Relaxed surfaces of LiZr2N3 (R3m)

Miller indices refer to the conventional cell with roughly a = 3.3 Å, c = 23.4 Å. A slab's termination, or an adsorbate's site, needn't be the most stable one. Unless it was free, the lattice is the bulk crystal's, which may come from another functional.

A (0001) slab (4 Li, 12 N and 8 Zr atoms), relaxed in r2SCAN with the first 12 atoms held:
24
Lattice="3.2711 0 0 0 5.6656 0 0 0 31.0464" pbc="T T F"
N 0 1.889 11.862
N 1.636 4.721 11.862
Zr 0 0 13.228
Zr 1.636 2.833 13.228
N 1.636 0.944 14.271
N 0 3.777 14.271
Li 0 1.889 15.523
Li 1.636 4.721 15.523
N 0 1.889 17.492
N 1.636 4.721 17.492
Zr 0 0 18.379
Zr 1.636 2.833 18.379
Li 0 1.825 8.378
N 1.636 2.775 9.368
N 0 0.064 9.479
Zr 0 3.829 10.332
Zr 1.636 0.942 10.466
N 1.636 0.932 19.814
N 0 3.794 19.869
Zr 0 1.894 21.188
Zr 1.636 4.672 21.34
N 1.636 2.761 22.192
N 0 0.059 22.295
Li 1.636 1.02 23.285

A (11-20) slab (7 Li, 21 N and 14 Zr atoms), relaxed in r2SCAN:
42
Lattice="5.6656 0 0 1.8885 8.0232 0 0 0 24.8132" pbc="T T F"
Li 6.474 3.962 7.235
N 5.412 5.636 7.425
N 2.096 2.442 7.624
Zr 3.631 6.596 7.61
N 5.633 0.005 7.674
Zr 3.838 1.335 7.679
Zr 0.991 1.409 9.015
N 2.752 5.583 9.046
Zr 6.447 6.467 8.972
N 4.676 7.976 8.997
Li 2.983 3.611 9.128
N 4.677 2.348 9.171
N 5.55 5.607 10.733
Zr 3.77 1.299 10.826
N 1.9 2.333 10.8
Li 5.651 3.632 10.773
Zr 3.644 6.44 10.795
N 7.502 7.944 10.836
Zr 0.918 1.261 12.407
N 4.674 2.35 12.407
Li 2.774 3.551 12.407
N 2.754 5.523 12.407
Zr 6.501 6.461 12.407
N 4.656 7.924 12.407
Zr 3.77 1.299 13.988
N 1.9 2.333 14.013
Li 5.651 3.632 14.04
Zr 3.644 6.44 14.018
N 7.502 7.944 13.977
N 5.55 5.607 14.081
N 4.677 2.348 15.642
Li 2.983 3.611 15.686
Zr 0.991 1.409 15.798
N 2.752 5.583 15.768
Zr 6.447 6.467 15.841
N 4.676 7.976 15.816
N 5.633 0.005 17.139
Zr 3.838 1.335 17.135
N 2.096 2.442 17.189
Zr 3.631 6.596 17.203
N 5.412 5.636 17.388
Li 6.474 3.962 17.578

A (0001) slab (2 Li, 6 N and 4 Zr atoms), relaxed in r2SCAN with the first 4 atoms held:
12
Lattice="3.2711 0 0 -1.6355 2.8328 0 0 0 29.0781" pbc="T T F"
N 1.636 0.944 12.302
Li 0 1.889 13.555
N 0 1.889 15.523
Zr 0 0 16.411
N 0 0 7.562
Zr 1.636 0.944 8.332
N 0 1.889 9.932
Zr 0 0 11.218
N 1.636 0.944 17.956
Zr 0 1.889 19.261
N 0 0 20.405
Li 1.636 0.944 21.423

A (01-18) slab (5 Li, 15 N and 10 Zr atoms), relaxed in r2SCAN with the first 9 atoms held:
30
Lattice="3.2711 0 0 0 11.0199 0 0 0 24.0424" pbc="T T F"
Li 1.636 3.962 10.355
Zr 0 6.688 11.625
N 1.636 5.395 11.704
N 1.636 8.432 11.97
N 1.636 0.461 12.246
Zr 0 10.074 12.219
Li 0 2.02 12.417
Zr 1.636 4.746 13.687
N 0 3.453 13.767
N 1.636 9.383 7.595
Zr 0 10.663 7.72
N 1.636 1.255 7.938
Zr 0 2.98 8.196
N 1.636 4.263 8.255
Li 0 5.719 8.395
Zr 1.636 8.587 9.494
N 0 7.303 9.625
N 0 10.38 9.855
Zr 1.636 1.041 10.189
N 0 2.426 10.237
N 0 6.519 14.06
Zr 1.636 8.21 14.279
N 0 9.589 14.301
Li 1.636 0.209 14.575
Zr 0 2.796 15.773
N 1.636 1.636 15.888
N 1.636 4.745 16.043
Zr 0 6.181 16.149
N 1.636 7.703 16.316
Li 0 9.089 16.445

A (0 1 -1 11) slab (6 Li, 18 N and 12 Zr atoms), relaxed in r2SCAN with the first 15 atoms held:
36
Lattice="3.2711 0 0 1.6355 13.1249 0 0 0 25.5642" pbc="T T F"
N 1.636 12.07 10.963
Zr 1.636 0.235 11.088
Li 3.271 8.625 11.137
N 3.271 1.903 11.703
Zr 1.636 3.486 12.207
N 3.271 4.87 12.455
N 3.271 9.829 12.695
Zr 1.636 11.118 12.82
Li 1.636 6.383 12.869
N 3.271 12.786 13.435
Zr 3.271 1.244 13.939
N 1.636 2.629 14.187
N 1.636 7.587 14.427
Li 3.271 4.142 14.601
Zr 3.271 8.876 14.552
N 3.271 3.571 7.541
Zr 1.636 4.786 7.866
N 3.271 6.365 8.358
Zr 1.636 8.023 8.874
N 3.271 9.283 9.136
N 1.636 1.187 9.28
Zr 3.271 2.429 9.271
Li 1.636 10.718 9.464
N 1.636 4.184 9.948
Zr 3.271 5.778 10.504
N 1.636 7.148 10.804
N 1.636 10.578 15.233
Zr 3.271 12.195 15.696
N 3.271 0.478 15.999
Li 1.636 2.014 16.158
N 3.271 5.385 16.184
Zr 1.636 6.557 16.259
N 3.271 8.463 16.888
Zr 1.636 9.849 17.212
N 3.271 11.348 17.638
Li 1.636 12.57 17.959
